Crystal record: In2CH2 (I-4m2)

This crystal was derived from Y2CH2 (I-4m2; itself a randomly generated crystal) by replacing Y by In.

How was it computed?
The geometry is from r2SCAN (VASP, 520 eV cutoff) under symmetry constraints. Single-point runs followed with the hybrid PBE0 (VASP). Values from PBEsol (VASP) and the machine-learned potential PET-OMAD-S follow a separate relaxation.

Computing times, on virtual CPUs of a shared Intel Xeon server
Method | k-points | One run
r2SCAN (VASP) | 7×7×7 | not given
PBEsol (VASP) | 7×7×7 | not given
SCAN (GPAW) | 7×7×7 | 3.5 min on 2 CPUs
PBE0 (VASP) | 4×4×4 | not given
PET-OMAD-S | n/a | under 1 s on 1 CPU
One run is the wall time to compute the 5-atom cell from scratch, at fixed geometry with those k-points, plus any analysis of its bands, orbitals and charges, which differs between methods.

A machine-learned potential finds that this structure, once disturbed, distorts and gains at least 120 meV per atom. The PBE0 k-mesh misses a band edge, which was reached by a step of 0.20 eV along the r2SCAN bands. The formation energy's elemental references include diamond-cubic C.

Where are the atoms?
The crystal is tetragonal (I-4m2). Its primitive cell in POSCAR format:
In2CH2
1.0
0 -4.0951 0
-4.0951 0 0
2.0476 -2.0476 -5.479
H C In
2 1 2
Direct
0 0 0
0.25 0.25 0.5
0.5 0.5 0
0.4254 0.0746 0.1491
0.0746 0.4254 0.8509

In has 2 C at 2.20 and 3 H at 1.92 to 2.20 Å.

What does the calculation predict?
Property | r2SCAN | PBE0 | PBEsol | PET-OMAD-S
Band gap (eV) | 0.79 | 1.91 | 0.59 | n/a
Formation energy (eV/atom) | 0.646 | n/a | 0.710 | 0.719
Volume per atom (Å³) | 18.38 | n/a | 18.20 | 18.10
Harmonic-mean electron mass (m_e) | 0.251 | n/a | 0.253 | n/a
Harmonic-mean hole mass (m_e) | 0.32 | n/a | 0.30 | n/a
Highest TO phonon at Γ (cm⁻¹) | 1330 | n/a | 1329 | 1322

In r2SCAN the gap is indirect; the valence edge is mainly C p and H s.

What is known of its stability?
At 0 K, r2SCAN finds it unstable, with imaginary vibration at the zone centre (down to 217i cm⁻¹). In r2SCAN it is unstable against its elements.